Relaxed structures: amorphous Si38Mg37Al25 oxide

A learned potential made each cell by melting and quenching, and DFT then relaxed it at 0 K.

A cell of the glass, with its volume free (Al10Mg14O59Si15), relaxed in r2SCAN+rVV10:
98
Lattice="10.626 0 0 0 10.626 0 0 0 10.626" pbc="T T T"
Si 10.208 0.464 0.037
O 1.653 7.789 0.061
O 6.83 8.991 0.093
Mg 4.989 8.624 0.19
O 7.314 3.022 0.421
Mg 2.8 0.933 0.455
O 4.84 1.255 0.591
O 1.151 4.89 0.567
O 3.273 9.647 0.723
Si 8.368 4.186 0.876
O 7.803 5.671 1.14
O 4.031 7.335 1.294
Si 2.679 8.244 1.293
Al 7.986 9.345 1.343
O 10.164 1.077 1.516
Mg 6.318 1.888 1.842
O 1.708 2.694 1.771
Si 1.717 4.37 1.973
O 9.221 3.625 2.07
O 8.593 7.976 2.174
O 7.368 -0.001 2.44
Si 0.679 1.654 2.542
O 3.059 5.046 2.524
Si 7.962 6.544 2.537
Mg 4.624 6.096 2.717
O 1.896 8.178 2.732
O 1.586 0.364 2.822
O 5.957 3.226 3.142
O 6.449 6.656 3.125
O 0.728 4.891 3.169
Al 9.82 4.158 3.633
O 8.802 5.732 3.654
O 10.593 2.313 3.819
Al 1.744 9.584 3.828
Mg 2.011 6.24 3.971
Si 7.125 10.431 4.081
O 5.69 0.396 4.436
O 4.273 7.178 4.402
O 3.816 2.183 4.469
Si 5.175 3.083 4.528
O 7.082 8.863 4.544
Al 5.996 7.4 4.705
O 3.12 9.821 4.822
O 8.275 0.569 4.962
O 4.551 4.581 5.005
O 0.32 9.691 5.004
Al 4.088 0.596 5.135
Mg 10.198 0.914 5.181
O 9.737 4.21 5.419
O 1.543 7.509 5.455
Mg 8.624 5.832 5.632
O 1.909 4.598 5.712
O 6.124 2.739 5.833
Mg 3.414 8.148 5.854
Si 0.336 8.406 6.023
O 6.904 6.748 6.1
O 9.538 7.583 6.126
Al 0.508 3.591 6.245
Si 3.443 4.68 6.175
Mg 7.463 8.816 6.508
Mg 7.437 1.429 6.58
O 0.547 1.862 6.551
O 5.333 8.894 6.65
O 3.844 0.838 6.873
O 3.744 6.118 6.966
O 3.744 3.528 7.302
Mg 6.032 3.57 7.595
O 7.694 10.392 7.642
O 0.324 8.686 7.687
O 8.802 5.672 7.768
O 2.996 8.87 7.831
Si 3.687 2.009 7.928
O 7.774 2.836 7.961
O 0.283 3.912 8.041
Al 9.666 7.408 7.989
Si 4.564 9.037 8.031
Mg 6.983 6.524 8.08
Mg 0.711 1.939 8.488
Si 4.3 6.098 8.528
O 8.137 8.064 8.532
O 5.654 5.212 8.563
O 5.169 2.078 8.709
Si 9.857 4.892 8.736
O 4.968 7.612 8.908
O 2.594 1.837 9.086
O 0.074 6.304 9.092
Mg 1.618 9.132 9.152
O 4.973 10.124 9.191
Al 7.764 9.702 9.282
O 3.075 5.729 9.435
O 9.715 1.595 9.6
Al 8.1 2.33 9.552
Si 5.522 0.93 9.811
O 7.132 0.808 9.908
O 9.153 4.217 10.02
O 1.049 0.089 10.145
Al 1.56 6.134 10.124
O 9.14 9.855 10.609

A cell of the glass, with its volume free (Al10Mg15O60Si15), relaxed in r2SCAN+rVV10:
100
Lattice="10.5885 0 0 0 10.5885 0 0 0 10.5885" pbc="T T T"
Si 1.795 7.938 0.092
O 5.996 8.502 0.129
O 9.905 4.494 0.378
O 8.474 8.516 0.449
Mg 6.867 2.216 0.505
O 1.045 1.66 0.59
O 8.935 2.124 0.71
Al 0.846 5.334 0.731
Si 10.179 1.004 0.786
O 3.942 10.289 0.75
O 3.169 7.521 0.897
Al 3.941 3.848 1.146
O 2.28 4.407 1.07
O 0.919 8.74 1.139
Al 4.509 8.688 1.054
Al 9.824 9.098 1.427
Si 9.27 3.556 1.542
O 5.318 4.792 1.596
O 7.369 6.536 1.623
Al 7.028 8.247 1.725
O 7.749 3.956 1.926
O 9.995 0.174 2.167
O 3.672 2.548 2.246
Mg 1.714 2.624 2.198
Si 6.723 5.233 2.203
O 6.333 1.559 2.298
O 0.799 6.182 2.333
O 5.289 8.13 2.568
O 7.374 9.746 2.609
O 10.331 3.253 2.695
Mg 2.758 6.603 2.729
O 9.492 8.097 2.836
Al 4.771 1.672 3.265
Si 7.144 0.536 3.374
Si 10.325 6.875 3.393
O 3.62 0.254 3.535
O 3.698 5.258 3.805
O 9.321 5.655 3.833
O 6.67 5.519 3.885
O 1.479 1.749 3.953
Mg 10.311 0.689 4.081
Mg 4.841 9.336 4.103
O 8.384 1.132 4.209
O 3.132 7.985 4.209
O 5.87 0.486 4.434
Mg 5.035 6.711 4.477
Si 2.437 0.613 4.573
Mg 10.168 3.651 4.624
O 4.889 2.911 4.659
O 0.629 7.369 4.657
O 1.335 9.941 4.658
Si 8.043 5.406 4.843
Si 4.057 4.269 5.035
Si 1.812 8.389 5.088
O 8.243 3.897 5.294
O 5.708 8.217 5.452
O 10.249 1.919 5.825
O 2.779 3.683 5.884
O 0.364 4.835 5.87
O 3.215 0.8 6.008
Mg 8.257 2.13 6.03
O 8.084 6.549 5.986
Mg 5.218 1.493 6.085
O 4.744 5.347 6.096
Si 1.581 4.417 6.737
O 2.02 8.414 6.67
O 6.923 1.251 7.047
Al 5.776 8.217 7.15
Si 0.001 2.01 7.424
Mg 2.924 1.967 7.544
Si 8.619 6.889 7.507
O 2.242 5.635 7.59
O 4.771 2.65 7.741
O 1.261 3.09 7.729
Al 4.026 5.882 7.669
O 9.786 8.033 7.667
O 5.424 9.876 7.746
O 4.343 7.559 7.885
Mg 3.311 9.353 7.914
O 0.571 0.598 7.958
Mg 1.057 7.268 8.027
O 9.231 2.501 8.092
O 7.197 7.58 8.15
Si 6.596 0.308 8.29
O 9.078 5.633 8.32
Mg 9.788 9.856 8.414
O 7.868 9.982 8.712
O 3.194 0.628 8.914
Si 5.286 3.502 9.027
O 4.658 4.972 8.988
Mg 8.691 4.018 9.142
O 1.93 8.806 9.307
O 6.834 3.492 9.533
O 6.075 0.877 9.736
Al 7.389 8.552 9.691
Mg 1.517 0.186 9.793
O 1.085 6.574 10.103
Al 4.342 0.905 10.194
O 10.101 10.422 10.275
O 4.499 2.758 10.373

A cell of the glass, with its volume free (Al10Mg15O62Si16), relaxed in r2SCAN+rVV10:
103
Lattice="10.7205 0 0 0 10.7205 0 0 0 10.7205" pbc="T T T"
O 7.6 2.481 0.156
Si 9.249 6.553 0.177
O 5.023 7.907 0.247
Mg 7.132 8.894 0.231
O 0.859 8.964 0.214
Mg 1.672 0.064 0.26
O 9.076 4.975 0.335
O 10.335 2.34 0.449
O 3.677 2.583 0.456
Si 2.657 3.827 0.8
O 3.318 10.711 1.267
O 6.359 5.382 1.378
O 5.624 0.894 1.494
Si 4.089 1.392 1.52
O 3.406 4.966 1.64
Mg 4.683 6.46 1.572
O 9.345 7.37 1.572
Al 7.023 1.899 1.716
O 1.53 3.359 1.936
Si 0.183 2.41 1.98
Mg 0.467 8.081 2.019
O 0.782 0.831 2.077
O 6.68 8.897 2.207
Mg 4.718 9.514 2.205
O 8.329 0.958 2.368
O 6.671 3.187 2.846
O 3.767 2.15 2.943
Si 6.539 4.779 2.885
O 3.896 7.689 2.964
O 10.054 2.85 3.212
Al 9.067 6.648 3.163
O 0.131 6.565 3.329
O 1.366 9.239 3.282
Mg 3.091 3.985 3.447
Si 0.815 0.005 3.494
O 7.997 5.304 3.529
O 5.175 5.282 3.71
Si 7.258 8.829 3.709
Si 8.616 0.71 3.924
O 8.657 8.092 3.98
O 4.215 10.393 3.992
O 10.052 10.689 4.087
Al 4.063 6.53 4.297
Mg 3.04 8.957 4.322
O 2.401 5.808 4.447
O 7.441 10.318 4.383
Al 3.78 1.297 4.506
O 1.802 0.796 4.567
Mg 8.971 3.695 4.597
O 6.195 8.001 4.62
Si 0.808 6.097 4.715
O 8.357 1.771 5.099
O 2.901 3.107 5.219
O 0.032 4.791 5.245
O 5.088 1.862 5.607
O 3.978 7.66 5.684
Mg 6.595 0.699 5.877
O 0.424 7.254 5.916
Si 5.484 8.193 6.061
Si 1.334 0.757 6.212
Mg 1.28 3.64 6.23
O 0.813 9.984 6.303
Al 4.253 3.183 6.376
O 8.25 3.941 6.408
O 0.336 1.964 6.503
O 5.586 9.723 6.529
O 4.797 4.788 6.62
O 2.799 0.791 6.89
Al 10.63 8.773 6.984
O 6.281 7.18 7.1
Mg 9.094 2.017 7.164
Al 0.287 6.239 7.422
O 7.479 0.709 7.591
O 1.456 5.042 7.587
O 9.263 6.147 7.697
O 9.111 9.187 7.745
Si 8.525 4.65 7.794
Al 5.691 5.649 7.767
O 3.495 2.93 8.01
Mg 7.885 7.688 8.201
O 0.725 7.85 8.294
Al 5.364 9.96 8.277
Si 3.215 1.341 8.434
O 4.207 8.657 8.537
O 9.468 3.645 8.621
O 7.101 4.961 8.614
Mg 2.987 4.726 8.677
Si 8.289 10.449 8.656
O 4.643 0.7 8.786
O 9.551 0.911 8.793
O 6.885 9.342 8.916
O 4.544 6.013 9.077
O 1.999 1.029 9.394
Si 4.157 7.534 9.652
Si 1.099 7.76 9.896
Mg 10.631 4.052 10.114
O 2.596 7.209 10.063
O 8.122 7.33 10.083
O 1.872 4.26 10.206
O 0.091 6.547 10.318
Al 8.973 1.448 10.396
O 8.315 10.484 10.418
Mg 7.278 4.39 10.608

A cell of the glass, with its volume free (Al10Mg15O60Si15), relaxed in r2SCAN+rVV10:
100
Lattice="10.5496 0 0 0 10.5496 0 0 0 10.5496" pbc="T T T"
O 2.636 5.857 0.061
O 5.488 1.934 0.271
Al 8.998 7.752 0.459
Al 6.007 3.599 0.602
O 7.416 6.999 0.656
Mg 2.415 1.865 0.844
Mg 0.691 5.836 0.856
O 1.781 10.515 0.865
O 5.125 10.011 0.973
O 9.513 4.67 1.128
O 8.338 0.143 1.448
O 4.869 4.644 1.394
O 0.774 2.699 1.482
O 4.566 7.197 1.565
Al 5.155 1.074 1.746
O 7.184 3.495 1.848
O 1.132 7.185 2.164
O 9.225 7.993 2.192
Al 5.05 8.781 2.24
Si 8.519 4.2 2.332
O 3.612 1.507 2.381
Si 4.617 5.755 2.503
Mg 7.508 7.041 2.761
Si 7.532 10.378 2.812
Mg 2.237 10.463 2.758
O 6.728 8.923 2.877
Si 0.286 2.909 2.997
Si 0.111 8.021 3.031
O 6.327 0.935 3.06
O 9.215 2.95 3.171
O 3.24 5.383 3.239
O 3.715 9.08 3.323
O 0.517 9.609 3.317
O 8.323 5.361 3.465
O 0.747 4.4 3.584
O 5.775 6.164 3.561
O 0.662 1.655 3.972
O 8.504 0.182 4.087
Mg 4.002 2.063 4.211
Si 2.213 4.732 4.321
Al 10.255 0.219 4.385
O 10.308 7.508 4.528
O 2.888 0.383 4.73
O 2.691 3.287 4.802
Mg 7.404 1.77 4.893
Mg 9.676 5.73 4.909
Si 3.422 9.414 4.921
O 5.625 2.744 5.219
Mg 6.536 5.475 5.257
O 1.947 5.755 5.49
O 2.278 8.507 5.616
O 4.801 9.195 5.689
Mg 1.805 1.764 5.822
O 8.041 6.593 5.849
Mg 0.317 8.572 6.058
O 0.09 10.507 6.054
O 6.245 0.605 6.301
O 8.332 2.823 6.302
O 10.152 4.818 6.529
Si 5.267 1.937 6.608
Al 2.388 7.003 6.566
O 3.664 1.742 6.788
Si 5.75 9.68 6.905
O 4.032 6.929 7.027
O 6.96 8.656 6.98
Si 9.682 3.37 7.06
O 5.903 5.074 7.122
O 0.401 2.344 7.17
Si 8.079 7.535 7.162
O 9.469 8.36 7.463
O 1.091 7.225 7.735
Si 4.67 5.766 7.881
Mg 10.452 0.626 7.961
O 5.692 2.433 8.08
Mg 7.166 3.696 8.068
O 3.442 4.722 8.3
O 5.065 9.874 8.313
Mg 10.231 5.625 8.385
O 7.937 6.602 8.496
O 9.106 3.772 8.567
Mg 3.798 2.323 8.676
Al 0.108 8.306 8.869
O 1.119 9.825 8.883
O 5.111 6.527 9.348
O 0.865 4.495 9.524
Si 2.465 4.575 9.639
O 7.146 0.16 9.658
O 3.449 0.642 9.669
Al 5.394 0.213 9.803
O 9.595 1.246 9.761
O 6.69 4.441 9.815
Al 6.849 6.16 9.793
O 10.275 6.97 10.032
Si 2.359 9.991 10
O 3.061 8.558 10.066
O 9.282 9.214 10.057
O 2.999 3.186 10.185
Mg 10.025 3.181 10.308
Si 8.57 0.134 10.355
Al 3.818 7.117 10.488
